Relaxed surfaces of Hf5N2 (C2/c)

Miller indices refer to the conventional cell with roughly a = 14.3 Å, b = 5.5 Å, c = 6.1 Å, beta = 104.5°. A slab's termination, or an adsorbate's site, needn't be the most stable one. Unless it was free, the lattice is the bulk crystal's, which may come from another functional.

A (510) slab (50 Hf and 20 N atoms), relaxed in r2SCAN:
70
Lattice="6.0953 0 0 -1.7746 15.3785 0 0 0 27.3278" pbc="T T F"
N 4.535 4.063 8.402
N 1.274 1.516 8.541
Hf 0.328 3.464 8.571
N 3.836 10.802 8.646
Hf 5.493 0.4 8.698
Hf 0.966 6.686 8.695
Hf 1.955 9.638 8.676
Hf 2.769 12.713 8.692
Hf 3.211 2.6 8.962
Hf 3.973 5.914 8.992
Hf 5.006 8.963 8.982
Hf -0.347 11.914 9.038
Hf 0.66 15.062 9.006
N 0.797 8.334 10.024
N 2.546 14.478 9.973
Hf 1.042 1.694 10.987
Hf 1.894 4.727 10.993
Hf 3.673 10.83 11.038
Hf 4.458 13.904 10.973
Hf 2.69 7.787 11.077
N 3.847 5.838 11.166
N -0.499 11.985 11.208
Hf 1.4 13.135 11.329
Hf 4.09 0.8 11.427
Hf 5.035 3.97 11.386
Hf -0.369 7.043 11.449
Hf 0.632 10.062 11.393
N 0.797 3.384 12.458
N 2.52 9.546 12.456
Hf 3.689 5.882 13.442
Hf -0.751 12.127 13.418
Hf 2.693 2.845 13.495
Hf 4.419 8.98 13.459
Hf 0.176 15.155 13.494
N 3.846 0.936 13.648
N -0.529 7.048 13.68
Hf 0.624 5.139 13.833
Hf 1.366 8.209 13.834
Hf 5.723 2.103 13.886
Hf 2.294 11.236 13.91
Hf 3.219 14.384 13.868
N 2.52 4.601 14.87
N -0.977 13.818 14.871
Hf 3.686 0.942 15.879
Hf 4.378 4.015 15.942
Hf -0.773 7.185 15.901
Hf 0.91 13.301 15.935
Hf 0.143 10.228 15.999
N 2.042 11.378 16.12
N 5.565 2.147 16.161
Hf 0.627 0.198 16.251
Hf 1.423 3.258 16.334
Hf 2.275 6.291 16.341
Hf 3.964 12.534 16.289
Hf 3.18 9.459 16.355
N 0.746 15.029 17.304
N -1.004 8.885 17.355
Hf 5.44 2.07 18.336
Hf 0.883 8.301 18.321
Hf 1.889 11.449 18.289
Hf 2.632 14.401 18.346
Hf 0.106 5.385 18.366
Hf 2.351 1.299 18.632
Hf 3.92 7.585 18.629
Hf -1.226 10.65 18.636
N 3.802 12.562 18.682
Hf -0.412 13.725 18.652
Hf 2.989 4.521 18.757
N 2.043 6.469 18.787
N 4.877 3.922 18.926

A (510) slab (50 Hf and 20 N atoms), relaxed in r2SCAN with the first 28 atoms held:
70
Lattice="6.0953 0 0 -1.7746 15.3785 0 0 0 26.3017" pbc="T T F"
N 2.578 7.68 11.422
N 4.289 13.845 11.394
Hf 2.797 1.048 12.42
Hf -0.632 10.191 12.42
Hf 0.085 13.266 12.426
Hf 3.734 4.068 12.485
Hf 4.451 7.149 12.487
N -0.47 5.241 12.641
N 1.241 11.362 12.635
Hf 0.687 3.338 12.85
Hf 2.416 9.454 12.788
Hf 3.132 12.535 12.791
Hf 5.844 0.177 12.856
Hf 1.403 6.412 12.856
N 2.578 2.758 13.882
N 4.289 8.923 13.854
Hf 4.451 2.227 14.947
Hf 5.464 5.269 14.88
Hf 0.085 8.344 14.886
Hf 1.022 11.505 14.88
Hf 1.96 14.525 14.945
N 5.625 0.319 15.101
N 1.241 6.44 15.095
Hf 2.416 4.532 15.248
Hf 1.403 1.49 15.316
Hf 3.132 7.613 15.251
Hf 4.07 10.633 15.315
Hf -1.088 13.794 15.31
Hf 1.112 4.744 7.643
N 3.012 5.896 7.57
Hf 1.923 7.779 7.602
Hf 2.711 10.917 7.611
Hf 3.722 13.924 7.631
N -0.5 15.093 7.619
Hf 0.196 1.632 7.673
Hf 4.959 6.921 7.95
Hf 3.183 0.826 8.005
Hf 4.168 4.026 7.992
Hf -0.258 10.117 7.989
Hf 0.677 13.227 7.962
N -0.029 3.415 8.929
N 2.573 12.614 8.973
Hf 1.887 2.835 9.946
Hf 2.803 6.003 9.963
Hf 3.708 8.992 9.977
Hf 4.465 12.066 10.021
Hf -0.648 15.129 10.004
N 3.035 0.91 10.183
N -0.47 10.15 10.168
Hf 4.923 2.067 10.298
Hf 2.398 14.358 10.348
Hf -0.252 5.112 10.402
Hf 0.698 8.259 10.371
Hf 1.412 11.333 10.4
N 4.3 3.983 16.302
N 0.813 13.217 16.358
Hf 5.496 0.398 17.33
Hf 1.121 6.418 17.309
Hf 1.889 9.688 17.348
Hf 0.095 3.381 17.354
Hf 2.673 12.672 17.389
Hf 3.132 2.716 17.644
Hf 4.127 5.656 17.622
Hf -0.406 11.878 17.587
N 1.295 1.527 17.74
Hf 4.786 8.836 17.731
Hf 0.532 14.944 17.692
N 3.831 10.792 17.755
N 0.571 8.252 17.978
N 2.415 14.539 18.271

A (22-1) slab (50 Hf and 20 N atoms), relaxed in r2SCAN:
70
Lattice="7.6148 0 0 -2.7857 12.4726 0 0 0 27.1628" pbc="T T F"
N 5.506 1.452 8.577
Hf 3.365 1.727 8.578
N 3.399 3.841 8.603
Hf 1.218 4.151 8.648
Hf -0.966 6.588 8.615
Hf 4.623 9.006 8.59
N 1.138 10.498 8.565
Hf 2.705 11.74 8.573
Hf 1.5 8.52 8.914
Hf -0.727 11.218 8.924
Hf 0.101 1.324 9.029
Hf 5.665 3.649 9.037
Hf 3.662 6.038 8.963
N -0.407 4.977 9.919
N 5.153 7.417 9.927
Hf 3.273 3.658 10.949
Hf 1.124 6.272 10.903
Hf -0.933 8.754 10.929
Hf 5.317 1.241 10.996
Hf 4.611 11.262 10.988
N 1.311 8.542 11.071
N -0.73 10.967 11.064
Hf 3.536 8.226 11.282
Hf 1.497 10.755 11.304
Hf 2.256 0.732 11.372
Hf 0.145 3.363 11.393
Hf 5.697 5.81 11.366
N 3.78 2.047 12.4
N 3.026 12.033 12.367
Hf 7.357 0.89 13.344
Hf 5.334 3.373 13.339
Hf -0.887 10.794 13.331
Hf 3.221 5.869 13.411
Hf 1.102 8.338 13.353
N -0.06 3.126 13.602
N 5.457 5.597 13.56
Hf 4.295 0.385 13.81
Hf 2.176 2.854 13.752
Hf 0.063 5.35 13.824
Hf 5.654 7.833 13.819
Hf 3.498 10.402 13.832
N 1.617 6.676 14.763
N -0.415 9.163 14.796
Hf -0.3 2.913 15.796
Hf 5.251 5.36 15.77
Hf 3.141 7.991 15.79
Hf 1.861 0.497 15.881
Hf 1.114 10.441 15.859
N 4.086 0.181 16.091
N 3.341 10.229 16.099
Hf 2.124 5.065 16.214
Hf 0.08 7.482 16.167
Hf -2 9.934 16.175
Hf 3.543 12.441 16.234
Hf 4.273 2.451 16.26
N 0.244 1.306 17.235
N 5.803 3.746 17.244
Hf -0.269 5.074 18.126
Hf 5.295 7.399 18.134
Hf 3.897 0.203 18.248
Hf 1.735 2.685 18.2
Hf 3.338 9.978 18.239
Hf 6.362 2.135 18.548
Hf 4.179 4.572 18.515
N 1.998 4.881 18.56
Hf 2.031 6.996 18.584
N -0.11 7.271 18.586
Hf -0.094 9.455 18.59
N 1.473 10.698 18.598
Hf -2.012 12.189 18.573

A (112) slab (50 Hf and 20 N atoms), relaxed in r2SCAN:
70
Lattice="7.6148 0 0 -2.5556 12.3178 0 0 0 27.3017" pbc="T T F"
N 1.356 4.977 8.305
N 1.396 0.886 8.55
Hf 6.825 1.21 8.622
N 4.973 5.876 8.557
Hf 2.842 6.263 8.579
Hf 0.672 8.688 8.64
Hf 4.777 3.678 8.72
Hf -1.329 11.066 8.688
Hf 1.653 3.052 8.928
Hf 3.644 0.754 8.995
Hf -0.488 5.614 8.973
Hf 5.321 8.082 8.97
Hf 3.182 10.541 9.05
N 5.262 1.967 9.958
N -0.826 9.397 10
Hf 1.238 0.853 10.977
Hf 6.782 3.234 11.019
Hf 4.834 5.804 10.996
Hf 2.777 8.188 11.035
Hf 0.776 10.636 10.976
N -0.501 5.434 11.133
N 3.039 10.41 11.205
Hf -0.349 7.67 11.32
Hf 5.813 0.321 11.356
Hf 3.746 2.716 11.444
Hf 1.712 5.285 11.397
Hf 5.235 10.115 11.426
N -0.269 1.583 12.435
N 3.283 6.496 12.434
Hf 1.333 2.817 13.415
Hf -0.728 5.367 13.39
Hf 2.862 10.303 13.43
Hf 3.342 0.398 13.526
Hf 4.819 7.747 13.501
N 5.081 9.968 13.632
N 3.562 2.617 13.67
Hf 3.824 4.838 13.8
Hf -2.314 12.188 13.776
Hf 5.781 2.282 13.871
Hf 1.756 7.218 13.912
Hf -0.305 9.768 13.887
N 5.36 6.089 14.868
N 1.297 11.002 14.866
Hf 3.407 2.47 15.876
Hf -0.684 7.3 15.905
Hf 4.897 9.869 15.857
Hf 2.83 12.264 15.946
Hf 1.377 4.915 15.982
N 5.603 2.175 16.097
N 1.529 7.151 16.169
Hf 0.252 1.949 16.326
Hf 5.866 4.397 16.267
Hf 3.808 6.781 16.306
Hf 1.86 9.351 16.283
Hf -0.21 11.733 16.324
N 1.853 3.188 17.302
N 3.38 10.618 17.343
Hf 5.46 2.044 18.251
Hf 3.321 4.503 18.332
Hf 1.516 6.971 18.329
Hf 4.999 11.831 18.307
Hf -0.625 9.533 18.374
Hf 2.356 1.519 18.614
Hf 3.866 8.907 18.581
Hf 0.356 3.897 18.662
Hf 5.8 6.322 18.722
N 3.67 6.709 18.744
Hf 1.818 11.375 18.679
N -0.369 11.699 18.752
N -0.328 7.608 18.997

A (100) slab (20 Hf and 8 N atoms), relaxed in r2SCAN:
28
Lattice="5.5025 0 0 0 6.0953 0 0 0 27.4506" pbc="T T F"
Hf 0.347 2.411 7.739
Hf 5.155 5.459 7.739
N 4.12 1.214 8.158
N 1.382 4.262 8.158
Hf 2.315 0.143 8.815
Hf 3.187 3.191 8.815
Hf 5.007 1.04 10.335
Hf 0.496 4.088 10.335
Hf 2.323 1.952 11.669
Hf 3.179 5 11.669
N 4.12 0.814 12.365
N 1.382 3.862 12.365
Hf 5.091 2.679 13.074
Hf 0.411 5.727 13.074
Hf 3.162 0.638 14.377
Hf 2.34 3.686 14.377
N 4.133 2.503 15.086
N 1.369 5.551 15.086
Hf 0.428 1.365 15.782
Hf 5.074 4.413 15.782
Hf 3.247 2.277 17.115
Hf 2.255 5.325 17.115
Hf 5.067 0.127 18.636
Hf 0.436 3.174 18.636
N 4.133 2.103 19.293
N 1.369 5.151 19.293
Hf 2.404 0.906 19.712
Hf 3.098 3.954 19.712
